Relaxed point defects in AgIn2PSe2 (I-4m2)

Each is one defect in a periodic cell, named by the atoms that it adds and removes. Nearby atoms may have rearranged, and its site needn't be the most stable one. Unless it was free, the lattice is the bulk crystal's, which may come from another functional.

One interstitial P atom (Ag9In18P10Se18, charge +2, atomic moments summing to 0.6 μB), loosely relaxed in r2SCAN+rVV10:
55
Lattice="12.5415 0 0 0 12.5415 0 6.2707 6.2707 9.2278" pbc="T T T"
Ag 4.062 4.102 0.075
Ag 8.261 3.712 0.159
Ag 12.364 8.337 0.157
Ag 8.296 11.998 0.437
P 8.441 9.342 0.913
Se 2.004 4.218 1.595
Se 6.223 4.214 1.631
Se 10.431 4.165 1.612
Se 2.102 8.452 1.553
Se 2.052 12.59 1.61
Se 6.123 12.602 1.646
Se 6.404 8.484 1.687
Se 10.541 12.551 1.65
Se 10.353 8.426 1.852
In 2.129 6.325 3.092
In 6.386 6.231 3.222
In 14.669 10.516 3.164
In 10.466 14.637 3.203
In 6.31 14.673 3.213
In 14.649 14.677 3.154
In 10.402 6.125 3.275
In 6.269 10.626 3.326
In 10.517 10.629 3.396
P 4.236 6.419 4.526
P 12.561 6.385 4.527
P 12.574 14.623 4.631
P 4.189 14.671 4.623
P 4.168 10.481 4.688
P 12.643 10.453 4.7
P 8.375 10.553 4.736
P 8.392 14.668 4.667
P 8.379 6.302 4.751
In 4.284 4.301 5.914
In 12.441 4.263 5.887
In 4.192 8.396 6.149
In 12.572 12.55 6.123
In 4.229 12.595 6.102
In 8.393 8.439 6.151
In 12.606 8.358 6.156
In 8.389 12.639 6.206
In 8.366 16.719 6.168
Se 14.612 17.063 7.326
Se 6.221 16.653 7.64
Se 10.521 16.724 7.639
Se 14.678 8.067 7.716
Se 6.298 8.331 7.68
Se 10.499 8.382 7.673
Se 14.684 12.16 7.666
Se 10.519 12.517 7.717
Se 6.267 12.602 7.724
Ag 14.608 14.604 7.888
Ag 18.698 10.405 9.188
Ag 10.446 14.604 9.225
Ag 6.249 18.698 9.189
Ag 10.283 18.773 9.179

One interstitial Ag atom (Ag10In18P9Se18, charge +1), loosely relaxed in r2SCAN+rVV10:
55
Lattice="12.5415 0 0 0 12.5415 0 6.2707 6.2707 9.2278" pbc="T T T"
Ag 4.105 4.028 0.086
Ag 12.438 4.015 0.113
Ag 8.211 8.249 0.088
Ag 4.087 12.472 0.074
Ag 12.438 12.488 0.087
Se 10.671 8.394 1.534
Se 2.064 4.218 1.633
Se 6.28 4.196 1.601
Se 10.368 4.208 1.612
Se 2.077 8.405 1.623
Se 5.998 8.386 1.571
Se 2.056 12.596 1.637
Se 6.266 12.586 1.603
Se 10.376 12.583 1.612
Ag 8.361 8.401 2.859
In 6.237 6.244 3.182
In 10.601 6.256 3.174
In 14.695 6.307 3.176
In 6.242 10.532 3.181
In 10.595 10.528 3.173
In 14.695 10.497 3.173
In 6.324 14.658 3.178
In 10.506 14.664 3.174
In 14.692 14.674 3.204
P 8.425 6.325 4.6
P 8.427 10.459 4.607
P 4.249 14.666 4.642
P 8.416 14.656 4.627
P 12.588 14.675 4.631
P 4.206 6.3 4.674
P 12.636 6.304 4.663
P 4.207 10.49 4.667
P 12.636 10.489 4.658
In 4.23 4.199 6.108
In 8.412 4.205 6.062
In 12.607 4.202 6.101
In 4.248 8.396 6.109
In 12.615 8.398 6.105
In 4.236 12.587 6.101
In 8.418 12.576 6.084
In 12.607 12.595 6.086
In 8.431 8.389 6.156
Se 6.339 12.387 7.632
Se 10.513 12.401 7.625
Se 6.344 16.78 7.642
Se 10.495 16.766 7.633
Se 6.331 8.323 7.67
Se 10.538 8.316 7.669
Se 14.704 8.307 7.662
Se 14.69 12.539 7.656
Se 14.69 16.624 7.666
Ag 6.411 14.54 9.002
Ag 10.079 14.536 8.951
Ag 14.526 10.381 9.17
Ag 14.525 18.681 9.189

One interstitial In atom (Ag9In19P9Se18, charge +3), loosely relaxed in r2SCAN+rVV10:
55
Lattice="12.5415 0 0 0 12.5415 0 6.2707 6.2707 9.2278" pbc="T T T"
Ag 12.463 12.437 0.047
Ag 4.114 12.481 0.039
Ag 8.264 3.872 0.314
In 8.51 10.263 1.166
Se 2.049 4.208 1.562
Se 10.527 4.191 1.556
Se 6.101 4.269 1.568
Se 2.122 8.418 1.577
Se 10.528 8.543 1.615
Se 6.269 8.558 1.565
Se 10.418 12.42 1.622
Se 2.071 12.567 1.583
Se 6.288 12.571 1.602
In 2.151 2.133 3.112
In 6.348 2.203 3.133
In 2.144 6.288 3.094
In 6.343 6.332 3.119
In 10.453 6.262 3.13
In 2.183 10.489 3.139
In 10.479 14.653 3.14
In 10.704 10.51 3.441
In 6.218 10.58 3.361
P 12.587 6.329 4.53
P 4.232 6.361 4.548
P 8.398 6.35 4.578
P 8.443 10.524 4.644
P 4.24 14.646 4.57
P 12.604 14.594 4.563
P 8.415 14.708 4.595
P 4.173 10.491 4.732
P 12.759 10.458 4.753
In 4.379 4.242 5.931
In 12.492 4.198 5.904
In 8.443 4.26 6.04
In 4.257 8.346 6.122
In 12.586 8.321 6.11
In 8.406 8.406 6.086
In 4.273 12.64 6.116
In 8.434 12.646 6.096
In 12.635 12.586 6.132
Se 14.713 16.545 7.435
Se 10.495 8.304 7.632
Se 14.744 12.168 7.623
Se 6.354 16.745 7.589
Se 10.536 16.772 7.596
Se 6.342 8.284 7.652
Se 14.683 8.339 7.681
Se 6.357 12.574 7.66
Se 10.531 12.56 7.65
Ag 14.218 14.259 8.837
Ag 14.309 6.124 8.869
Ag 6.247 10.379 9.117
Ag 10.257 10.379 9.102
Ag 10.355 14.654 9.143
Ag 6.28 14.649 9.206

One interstitial In atom (Ag9In19P9Se18, charge +1), loosely relaxed in r2SCAN+rVV10:
55
Lattice="12.5415 0 0 0 12.5415 0 6.2707 6.2707 9.2278" pbc="T T T"
Ag 4.106 8.26 0.019
Ag 12.451 8.298 0.01
Ag 12.449 12.448 0.005
Se 2.044 4.213 1.569
Se 6.237 4.216 1.569
Se 10.414 4.205 1.594
Se 2.053 8.423 1.577
Se 6.271 8.424 1.572
Se 2.057 12.554 1.577
Se 6.257 12.551 1.572
Se 10.448 12.622 1.75
Se 10.466 8.308 1.81
In 6.314 2.115 3.109
In 14.64 2.117 3.114
In 6.32 6.31 3.109
In 14.638 6.307 3.109
In 10.476 2.201 3.22
In 6.304 10.483 3.166
In 14.661 10.485 3.167
In 10.478 6.17 3.271
In 10.489 10.483 3.358
P 4.211 6.351 4.529
P 4.211 14.616 4.539
P 8.365 6.297 4.626
P 12.584 6.31 4.61
P 4.214 10.483 4.613
P 8.369 14.636 4.61
P 12.575 14.632 4.597
P 8.35 10.477 4.688
P 12.625 10.479 4.695
In 4.217 4.216 5.867
In 12.441 4.205 5.949
In 8.472 4.198 6.004
In 4.219 8.387 6.057
In 8.39 8.362 6.11
In 12.583 8.363 6.112
In 4.217 12.571 6.061
In 8.388 12.582 6.115
In 12.586 12.588 6.116
Se 14.579 16.739 7.41
Se 6.354 16.725 7.478
Se 6.287 8.32 7.648
Se 14.697 8.326 7.646
Se 10.478 16.674 7.628
Se 10.488 8.311 7.652
Se 6.284 12.53 7.654
Se 10.491 12.511 7.652
Se 14.699 12.535 7.654
Ag 10.354 10.355 9.22
Ag 14.537 10.374 9.216
Ag 18.719 10.368 9.218
Ag 14.573 14.576 9.22
In 16.647 16.651 9.226
Ag 10.369 18.713 9.225
Ag 14.561 18.725 9.209

One interstitial In atom (Ag9In19P9Se18, charge +2, atomic moments summing to 0.7 μB), loosely relaxed in r2SCAN+rVV10:
55
Lattice="12.5415 0 0 0 12.5415 0 6.2707 6.2707 9.2278" pbc="T T T"
Ag 4.027 4.047 0.006
Ag 8.342 12.462 0.088
Ag 8.269 3.994 0.156
In 8.542 9.866 1.02
Se 2.274 8.407 1.534
Se 2.023 4.212 1.587
Se 6.174 4.242 1.597
Se 10.481 4.212 1.565
Se 10.546 12.538 1.631
Se 2.076 12.562 1.599
Se 6.204 12.619 1.608
Se 6.209 8.486 1.704
Se 10.707 8.46 1.665
In 10.495 2.137 3.142
In 2.179 6.311 3.099
In 10.479 6.265 3.146
In 2.224 10.468 3.125
In 14.667 14.666 3.131
In 6.313 2.167 3.172
In 6.331 6.266 3.194
In 6.248 10.647 3.326
In 10.689 10.545 3.356
P 12.606 6.349 4.521
P 4.228 6.334 4.611
P 8.421 6.324 4.607
P 8.46 10.519 4.61
P 12.587 14.602 4.593
P 4.204 14.652 4.598
P 8.414 14.682 4.595
P 12.766 10.427 4.698
P 4.196 10.504 4.741
In 12.463 4.235 5.87
In 4.273 4.206 5.994
In 8.391 4.221 6.051
In 12.643 8.317 6.131
In 4.265 8.368 6.137
In 8.436 8.416 6.057
In 12.653 12.526 6.087
In 4.208 12.64 6.136
In 8.426 12.612 6.075
Se 14.596 16.794 7.449
Se 6.381 8.311 7.637
Se 10.522 8.336 7.614
Se 10.535 12.44 7.614
Se 6.34 12.528 7.624
Se 6.306 16.682 7.603
Se 10.509 16.766 7.586
Se 14.722 8.296 7.721
Se 14.702 12.445 7.746
Ag 13.393 14.543 8.374
Ag 10.551 14.571 9.036
Ag 18.74 10.373 9.15
Ag 6.427 14.554 9.206
Ag 6.258 18.704 9.19
Ag 10.341 18.774 9.212

Se in place of one Ag atom (Ag8In18P9Se19, charge +1), loosely relaxed in r2SCAN+rVV10:
54
Lattice="12.5415 0 0 0 12.5415 0 6.2707 6.2707 9.2278" pbc="T T T"
Ag 8.25 4.086 0.003
Ag 4.014 8.237 0.024
Ag 8.309 8.222 0.027
Ag 4.115 12.405 0.044
Se 12.726 0.652 0.681
Se 1.929 8.344 1.534
Se 6.219 8.36 1.53
Se 10.507 8.371 1.508
Se 2.006 4.163 1.572
Se 6.198 4.187 1.554
Se 10.405 4.231 1.568
Se 6.34 12.542 1.551
Se 10.507 12.615 1.58
Se 2.253 12.518 1.887
In 6.281 6.281 3.11
In 10.481 6.312 3.134
In 14.606 6.262 3.106
In 6.32 10.423 3.1
In 6.299 14.65 3.114
In 10.481 2.224 3.2
In 10.524 10.358 3.151
In 14.664 10.243 3.262
In 14.653 14.772 3.292
P 4.168 6.249 4.525
P 8.379 6.271 4.554
P 12.55 6.273 4.617
P 4.256 10.426 4.598
P 8.408 10.462 4.561
P 4.25 14.625 4.614
P 8.374 14.637 4.588
P 12.561 10.451 4.656
P 12.542 14.656 4.664
In 4.251 4.184 6.024
In 4.165 8.297 5.996
In 8.379 8.34 6.013
In 8.408 12.543 6.036
In 8.332 4.188 6.05
In 12.535 4.215 6.12
In 12.524 8.337 6.097
In 4.217 12.525 6.052
In 12.569 12.553 6.107
Se 10.423 8.272 7.639
Se 14.655 8.339 7.609
Se 6.243 8.444 7.562
Se 10.467 12.482 7.635
Se 14.685 12.481 7.62
Se 6.323 12.581 7.597
Se 14.691 16.601 7.584
Se 10.421 16.658 7.638
Se 6.272 17.001 7.587
Ag 6.126 14.793 8.927
Ag 14.565 18.68 9.087
Ag 10.311 10.328 9.208
Ag 18.683 10.484 9.177

Se in place of one In atom (Ag9In17P9Se19, charge +1), relaxed in r2SCAN+rVV10:
54
Lattice="12.5415 0 0 0 12.5415 0 6.2707 6.2707 9.2278" pbc="T T T"
Ag 8.38 8.089 0.007
Ag 12.471 8.272 0.039
Ag 4.02 4.091 0.078
Ag 8.357 3.98 0.175
Se 6.273 8.381 1.538
Se 2.088 12.612 1.522
Se 10.355 12.596 1.492
Se 6.218 4.208 1.603
Se 10.522 4.262 1.616
Se 2.073 8.452 1.643
Se 6.228 12.573 1.562
Se 1.996 4.247 1.653
Se 10.469 8.448 1.658
In 10.369 2.112 3.07
In 6.291 6.314 3.142
In 6.282 10.469 3.102
In 10.415 10.592 3.136
In 2.161 14.642 3.14
In 6.245 14.643 3.147
In 10.485 6.339 3.203
In 14.64 6.346 3.205
In 2.199 10.593 3.15
P 12.5 14.603 4.503
P 4.207 6.315 4.614
P 8.379 6.308 4.609
P 4.248 10.513 4.634
P 8.355 10.497 4.595
P 12.563 10.705 4.625
P 8.346 14.679 4.59
P 12.562 6.364 4.68
P 4.195 14.643 4.654
In 8.376 8.405 6.048
In 8.339 12.591 6.025
Se 12.581 12.664 5.984
In 4.195 4.225 6.064
In 8.363 4.219 6.06
In 12.546 4.184 6.079
In 4.216 8.403 6.06
In 12.573 8.507 6.135
In 4.272 12.57 6.15
Se 6.306 8.278 7.615
Se 14.678 8.333 7.64
Se 10.458 8.377 7.634
Se 10.44 12.402 7.575
Se 10.453 16.604 7.622
Se 14.644 16.557 7.616
Se 6.285 16.656 7.622
Se 6.373 12.511 7.694
Se 14.844 12.304 7.764
Ag 14.467 18.65 9.105
Ag 10.399 18.7 9.129
Ag 18.756 10.3 9.17
Ag 10.355 14.387 9.217
Ag 18.721 18.675 9.223

P in place of one Ag atom (Ag8In18P10Se18, charge +2), loosely relaxed in r2SCAN+rVV10:
54
Lattice="12.5415 0 0 0 12.5415 0 6.2707 6.2707 9.2278" pbc="T T T"
P 0.164 0.168 0
Ag 8.227 4.094 0.026
Ag 12.482 8.308 0.098
Ag 4.115 12.453 0.091
Se 10.682 12.529 1.304
Se 10.425 4.228 1.526
Se 10.358 8.351 1.545
Se 2.006 4.111 1.577
Se 6.185 4.224 1.578
Se 2.103 8.32 1.611
Se 6.193 8.398 1.599
Se 6.338 12.623 1.578
Se 2.115 12.437 1.731
In 10.544 2.189 3.108
In 14.603 6.2 3.131
In 6.254 6.296 3.136
In 10.451 6.276 3.147
In 10.543 10.384 3.113
In 6.319 10.5 3.106
In 6.323 2.164 3.155
In 14.704 14.662 3.236
In 14.686 10.317 3.265
P 8.423 10.551 4.539
P 4.16 6.29 4.589
P 8.346 6.308 4.597
P 12.53 6.262 4.609
P 12.558 10.432 4.63
P 4.261 10.535 4.607
P 12.576 14.62 4.621
P 8.427 14.702 4.61
P 4.278 14.699 4.679
In 4.051 8.42 5.953
In 8.389 8.436 5.983
In 12.545 4.184 6.074
In 8.456 4.276 6.111
In 16.656 4.277 6.109
In 12.472 8.335 6.088
In 12.568 12.527 6.08
In 4.228 12.592 6.11
In 8.429 12.597 6.061
Se 6.169 8.393 7.484
Se 10.382 8.278 7.641
Se 14.594 8.374 7.605
Se 10.492 12.457 7.632
Se 14.668 12.467 7.618
Se 6.348 12.615 7.64
Se 14.622 16.633 7.675
Se 10.495 16.695 7.692
Se 6.259 16.956 7.924
Ag 14.579 6.215 9.127
Ag 18.723 10.391 9.125
Ag 10.317 10.324 9.22
Ag 10.362 14.492 9.189
Ag 14.453 14.454 9.223

P in place of one Ag atom (Ag8In18P10Se18, charge +1, atomic moments summing to 0.5 μB), loosely relaxed in r2SCAN+rVV10:
54
Lattice="12.5415 0 0 0 12.5415 0 6.2707 6.2707 9.2278" pbc="T T T"
Ag 4.008 8.219 -0.001
Ag 8.271 8.211 0.01
Ag 4.075 12.424 0.087
P 12.765 0.562 0.521
Se 6.189 4.199 1.548
Se 10.413 4.218 1.548
Se 6.201 8.375 1.536
Se 10.472 8.363 1.518
Se 6.355 12.59 1.519
Se 10.69 12.607 1.543
Se 1.973 4.116 1.572
Se 1.956 8.314 1.561
Se 2.115 12.492 1.847
In 6.316 2.126 3.117
In 14.588 6.215 3.114
In 6.261 6.289 3.108
In 10.462 6.291 3.129
In 10.539 10.361 3.146
In 6.317 10.469 3.065
In 10.513 2.226 3.201
In 14.642 10.245 3.263
In 14.685 14.741 3.309
P 4.154 6.253 4.532
P 8.408 10.521 4.525
P 8.361 6.294 4.552
P 12.529 6.26 4.619
P 4.243 10.489 4.551
P 8.391 14.678 4.607
P 12.552 10.427 4.677
P 4.281 14.665 4.654
P 12.565 14.656 4.686
In 4.13 8.366 5.922
In 8.357 8.403 5.967
In 8.404 12.573 6.045
In 4.25 4.237 6.094
In 8.357 4.246 6.088
In 12.547 4.217 6.138
In 12.492 8.317 6.118
In 4.227 12.545 6.068
In 12.573 12.54 6.111
Se 6.202 8.377 7.459
Se 10.371 8.261 7.632
Se 14.652 8.328 7.581
Se 10.468 12.458 7.635
Se 14.689 12.468 7.624
Se 6.327 12.558 7.624
Se 14.69 16.636 7.636
Se 10.439 16.674 7.67
Se 6.298 17.016 7.708
Ag 6.151 14.755 8.995
Ag 18.675 10.347 9.116
Ag 10.29 10.302 9.221
Ag 14.506 10.319 9.225
Ag 14.707 18.721 9.162

P in place of one In atom (Ag9In17P10Se18, charge +2), loosely relaxed in r2SCAN+rVV10:
54
Lattice="12.5415 0 0 0 12.5415 0 6.2707 6.2707 9.2278" pbc="T T T"
Ag 3.973 4.021 0.247
Ag 12.397 8.253 0.178
Ag 8.386 3.873 0.345
Se 2.095 12.6 1.503
Se 6.245 12.605 1.546
Se 10.393 12.602 1.523
Se 6.209 4.257 1.615
Se 2.094 8.393 1.603
Se 6.271 8.355 1.567
Se 10.309 8.402 1.643
Se 1.874 4.231 1.69
Se 10.583 4.211 1.696
In 6.323 10.492 3.065
In 2.208 10.558 3.094
In 10.424 10.565 3.122
In 2.153 14.607 3.135
In 6.292 14.663 3.141
In 6.308 6.327 3.209
In 10.488 6.333 3.234
In 14.645 6.331 3.229
In 10.459 14.591 3.173
P 4.208 6.305 4.643
P 4.26 10.464 4.574
P 8.37 10.48 4.6
P 12.591 10.724 4.633
P 4.204 14.701 4.613
P 8.385 14.703 4.613
P 8.395 6.3 4.663
P 12.57 6.374 4.72
P 12.586 14.467 4.717
P 12.567 12.571 5.89
In 4.237 12.573 5.97
In 8.361 12.587 5.984
In 4.221 4.229 6.108
In 8.372 4.225 6.12
In 4.255 8.397 6.069
In 8.381 8.404 6.082
In 12.57 4.213 6.17
In 12.58 8.532 6.168
Se 14.361 12.333 7.317
Se 10.79 12.411 7.337
Se 6.295 12.626 7.627
Se 6.316 8.305 7.654
Se 14.715 8.446 7.655
Se 10.464 8.462 7.672
Se 6.295 16.608 7.667
Se 10.464 16.599 7.681
Se 14.682 16.62 7.687
Ag 14.454 14.295 9.024
Ag 10.405 6.219 9.095
Ag 14.519 6.237 9.108
Ag 18.665 10.442 9.051
Ag 10.416 14.334 9.171
Ag 18.721 18.663 9.201

P in place of one In atom (Ag9In17P10Se18, charge +1, atomic moments summing to 0.6 μB), loosely relaxed in r2SCAN+rVV10:
54
Lattice="12.5415 0 0 0 12.5415 0 6.2707 6.2707 9.2278" pbc="T T T"
Ag 12.462 12.387 0.02
Ag 8.335 4.056 0.131
Ag 3.991 4.05 0.16
Ag 12.497 8.287 0.155
Se 6.273 8.359 1.548
Se 2.092 12.6 1.547
Se 10.361 12.601 1.509
Se 6.214 4.229 1.593
Se 10.511 4.264 1.6
Se 2.15 8.431 1.648
Se 10.411 8.443 1.648
Se 6.225 12.58 1.555
Se 1.931 4.212 1.699
In 10.408 2.118 3.088
In 6.276 10.468 3.085
In 10.429 10.588 3.147
In 6.248 14.654 3.135
In 6.291 6.311 3.169
In 10.488 6.336 3.196
In 14.64 6.33 3.221
In 2.172 10.581 3.18
In 14.653 14.606 3.197
P 4.207 6.301 4.634
P 8.385 6.302 4.623
P 4.253 10.494 4.633
P 8.349 10.483 4.587
P 12.478 14.489 4.641
P 4.198 14.655 4.647
P 8.357 14.698 4.578
P 12.556 6.36 4.698
P 12.551 10.756 4.68
P 12.575 12.624 5.945
In 8.385 12.593 5.979
In 4.205 4.216 6.089
In 8.357 4.219 6.08
In 12.541 4.169 6.109
In 4.223 8.393 6.073
In 8.361 8.401 6.056
In 12.558 8.525 6.143
In 4.29 12.571 6.115
Se 10.716 12.397 7.34
Se 6.305 8.281 7.64
Se 14.673 8.364 7.645
Se 14.667 12.324 7.568
Se 6.289 16.638 7.648
Se 14.648 16.581 7.64
Se 10.44 8.413 7.651
Se 6.405 12.597 7.675
Se 10.444 16.603 7.651
Ag 6.186 10.382 9.097
Ag 10.419 14.326 9.13
Ag 10.384 18.727 9.122
Ag 14.483 18.691 9.111
Ag 14.585 14.324 9.157

Ag in place of one Se atom (Ag10In18P9Se17, charge +1), relaxed in r2SCAN+rVV10:
54
Lattice="12.5415 0 0 0 12.5415 0 6.2707 6.2707 9.2278" pbc="T T T"
Ag 4.06 12.531 0.043
Ag 4.066 4.021 0.078
Ag 8.206 3.982 0.131
Ag 12.414 8.251 0.145
Ag 8.231 12.577 0.079
Ag 6.297 8.401 1.214
Se 2.012 4.214 1.612
Se 10.42 4.201 1.601
Se 2.125 8.395 1.602
Se 10.307 8.392 1.642
Se 2.02 12.588 1.609
Se 6.199 12.553 1.637
Se 10.42 12.587 1.6
Se 6.186 4.249 1.666
In 6.316 6.417 3.144
In 6.302 10.384 3.129
In 10.468 6.265 3.178
In 14.68 6.288 3.173
In 10.46 10.515 3.173
In 14.678 10.503 3.164
In 6.312 14.653 3.211
In 10.498 14.661 3.171
In 14.664 14.667 3.169
P 4.232 6.327 4.617
P 8.389 6.307 4.638
P 12.577 6.306 4.606
P 4.229 10.464 4.606
P 8.374 10.47 4.622
P 12.571 10.459 4.589
P 4.203 14.661 4.639
P 8.418 14.659 4.641
P 12.583 14.654 4.64
In 4.248 4.22 6.071
In 8.369 4.205 6.095
In 12.586 4.213 6.057
In 4.227 8.398 6.092
In 8.402 8.393 6.097
In 12.577 8.388 6.065
In 12.579 12.543 6.051
In 4.235 12.552 6.071
In 8.366 12.562 6.085
Se 10.503 8.339 7.634
Se 14.668 8.351 7.623
Se 14.655 12.336 7.625
Se 10.502 12.409 7.635
Se 6.316 8.32 7.654
Se 6.299 12.552 7.67
Se 6.303 16.636 7.672
Se 10.509 16.761 7.663
Se 14.674 16.832 7.651
Ag 14.94 14.553 8.836
Ag 10.148 14.55 8.964
Ag 18.702 10.375 9.202
Ag 18.707 18.7 9.212

Ag in place of one Se atom (Ag10In18P9Se17, charge -1), loosely relaxed in r2SCAN+rVV10:
54
Lattice="12.5415 0 0 0 12.5415 0 6.2707 6.2707 9.2278" pbc="T T T"
Ag 12.372 12.437 0.021
Ag 12.449 8.273 0.149
Ag 4.026 3.814 0.23
Ag 4.145 12.697 0.244
Ag 7.639 8.16 0.997
Se 6.409 12.678 1.54
Se 6.285 3.955 1.555
Se 10.389 4.201 1.635
Se 2.31 8.438 1.611
Ag 4.994 8.371 1.587
Se 10.308 8.434 1.646
Se 1.997 12.607 1.644
Se 10.376 12.576 1.646
Se 1.928 4.176 1.653
In 6.427 6.296 2.692
In 6.383 10.35 2.804
In 2.231 6.269 3.181
In 10.502 6.295 3.199
In 10.467 14.654 3.209
In 10.514 10.523 3.266
In 2.253 10.556 3.252
In 6.32 14.571 3.267
In 14.67 14.658 3.261
P 4.391 6.272 4.496
P 8.332 6.284 4.518
P 12.643 6.335 4.6
P 8.344 10.492 4.566
P 4.382 10.606 4.609
P 12.66 10.528 4.665
P 4.219 14.63 4.702
P 8.415 14.643 4.726
P 12.545 14.651 4.698
In 4.324 8.413 5.911
In 8.398 8.382 5.975
In 4.225 4.249 6.067
In 12.62 4.247 6.088
In 8.355 4.274 6.056
In 12.649 8.415 6.083
In 8.348 12.49 6.106
In 12.616 12.586 6.23
In 16.621 12.548 6.26
Se 10.494 8.323 7.547
Se 6.348 8.272 7.592
Se 14.805 8.366 7.552
Se 10.479 16.988 7.647
Se 10.46 12.254 7.699
Se 6.299 12.538 7.727
Se 14.681 16.529 7.657
Se 6.314 16.662 7.675
Se 14.572 12.804 7.964
Ag 10.022 14.623 8.338
Ag 14.598 6.15 9.011
Ag 14.54 10.437 9.103
Ag 18.609 10.302 9.157

Ag in place of one Se atom (Ag10In18P9Se17, charge -3), relaxed in r2SCAN+rVV10:
54
Lattice="12.5415 0 0 0 12.5415 0 6.2707 6.2707 9.2278" pbc="T T T"
Ag 4.192 3.931 0.127
Ag 12.313 8.163 0.066
Ag 4.102 12.591 0.119
Ag 7.031 8.312 0.688
Se 6.325 12.893 1.481
Se 6.381 4.088 1.575
Se 2.069 4.154 1.626
Se 10.452 4.197 1.593
Se 2.116 8.381 1.567
Se 10.435 12.573 1.642
Se 10.315 8.431 1.666
Se 2.015 12.583 1.657
Ag 4.79 8.594 2.364
In 6.816 10.429 2.366
In 6.328 6.423 2.755
In 2.253 6.254 3.188
In 10.513 6.296 3.176
In 2.321 10.507 3.247
In 10.453 14.669 3.205
In 10.619 10.498 3.27
In 14.723 14.648 3.286
In 6.197 14.703 3.31
P 4.618 10.368 4.277
P 8.341 6.265 4.507
P 8.407 10.518 4.509
P 4.353 6.118 4.586
P 12.645 6.305 4.596
P 12.74 10.558 4.695
P 8.373 14.655 4.685
P 12.555 14.653 4.679
P 4.176 14.486 4.811
In 4.359 8.358 5.795
In 8.432 8.398 5.907
In 12.618 4.23 6.11
In 8.333 4.25 6.071
In 12.698 8.404 6.061
In 8.305 12.506 6.086
In 16.626 16.662 6.155
In 16.374 12.149 6.268
In 12.65 12.62 6.277
Se 6.373 8.292 7.526
Se 10.529 8.328 7.519
Se 14.867 8.42 7.523
Se 10.431 12.345 7.637
Se 6.256 12.473 7.638
Se 6.287 16.62 7.683
Se 10.468 16.83 7.652
Se 14.567 16.558 7.806
Se 14.366 13.017 8.172
Ag 10.369 14.563 8.915
Ag 14.589 10.541 9.002
Ag 14.605 6.263 9.056
Ag 18.755 10.305 9.175
Ag 18.689 18.721 9.186

Ag in place of one Se atom (Ag10In18P9Se17, charge -2, atomic moments summing to 0.6 μB), loosely relaxed in r2SCAN+rVV10:
54
Lattice="12.5415 0 0 0 12.5415 0 6.2707 6.2707 9.2278" pbc="T T T"
Ag 4.159 3.909 0.123
Ag 12.307 8.181 0.08
Ag 4.129 12.585 0.136
Ag 7.1 8.32 0.762
Se 6.362 4.019 1.548
Se 6.367 12.797 1.494
Se 2.046 4.148 1.612
Se 10.438 4.206 1.598
Se 2.151 8.375 1.57
Se 2.011 12.581 1.623
Se 10.426 12.581 1.632
Se 10.285 8.442 1.652
Ag 4.792 8.55 2.364
In 6.694 10.428 2.591
In 6.388 6.348 2.707
In 2.218 6.234 3.182
In 10.506 6.306 3.168
In 2.274 10.517 3.22
In 10.604 10.512 3.249
In 10.46 14.671 3.198
In 6.239 14.643 3.294
In 14.7 14.637 3.254
P 4.528 10.45 4.363
P 4.365 6.165 4.527
P 8.339 6.266 4.507
P 12.63 6.309 4.599
P 8.426 10.527 4.552
P 12.715 10.561 4.685
P 8.389 14.653 4.692
P 12.555 14.651 4.673
P 4.181 14.511 4.759
In 4.341 8.366 5.819
In 8.428 8.387 5.923
In 12.614 4.228 6.101
In 8.345 4.251 6.072
In 12.681 8.411 6.055
In 8.325 12.527 6.111
In 16.679 16.681 6.105
In 16.437 12.275 6.277
In 12.637 12.621 6.264
Se 6.359 8.299 7.525
Se 10.523 8.308 7.523
Se 14.848 8.429 7.52
Se 10.448 12.338 7.66
Se 6.259 12.484 7.66
Se 6.286 16.627 7.671
Se 10.481 16.83 7.656
Se 14.609 16.569 7.752
Se 14.41 12.988 8.134
Ag 10.41 14.568 8.904
Ag 14.626 6.258 9.029
Ag 14.593 10.539 9.019
Ag 18.724 10.298 9.179
Ag 18.665 18.729 9.172

Ag in place of one P atom (Ag10In18P8Se18, charge +2), loosely relaxed in r2SCAN+rVV10:
54
Lattice="12.5415 0 0 0 12.5415 0 6.2707 6.2707 9.2278" pbc="T T T"
Ag 8.184 8.247 0.017
Ag 12.493 8.201 0.213
Ag 4.081 0.195 0.283
Ag 3.992 3.833 0.324
Se 2.2 8.367 1.512
Se 6.127 8.394 1.536
Se 1.816 12.526 1.526
Se 1.782 4.201 1.603
Se 6.321 4.181 1.566
Se 10.342 8.414 1.589
Se 6.37 12.608 1.574
Se 10.451 4.184 1.699
Se 10.421 12.649 1.711
In 2.777 2.081 2.601
In 2.184 6.311 3.116
In 6.315 6.316 3.094
In 2.169 10.441 3.088
In 6.331 10.464 3.094
In 10.477 6.347 3.165
In 10.491 10.478 3.166
In 6.477 14.666 3.182
In 10.589 14.683 3.313
P 4.239 10.484 4.544
P 4.243 6.298 4.574
P 8.378 6.321 4.593
P 12.611 6.368 4.56
P 12.621 10.428 4.553
P 8.386 10.474 4.591
P 4.308 14.656 4.566
P 8.457 14.671 4.782
In 4.19 4.228 6.021
In 4.236 8.401 6.012
In 4.202 12.539 6.012
In 12.582 12.462 6.044
In 8.283 4.313 6.13
In 12.572 4.384 6.102
In 8.388 8.399 6.05
In 12.631 8.405 6.119
In 8.302 12.478 6.132
Ag 11.009 14.675 6.053
Se 6.304 8.276 7.599
Se 10.495 8.352 7.622
Se 14.739 8.376 7.643
Se 14.668 12.542 7.592
Se 14.657 16.645 7.594
Se 10.456 12.26 7.675
Se 6.216 12.566 7.668
Se 6.213 16.553 7.657
Se 10.433 16.918 7.707
Ag 10.379 14.531 8.882
Ag 18.474 10.347 9.042
Ag 14.658 18.719 9.147
Ag 18.431 18.652 9.067
Ag 14.685 10.457 9.224
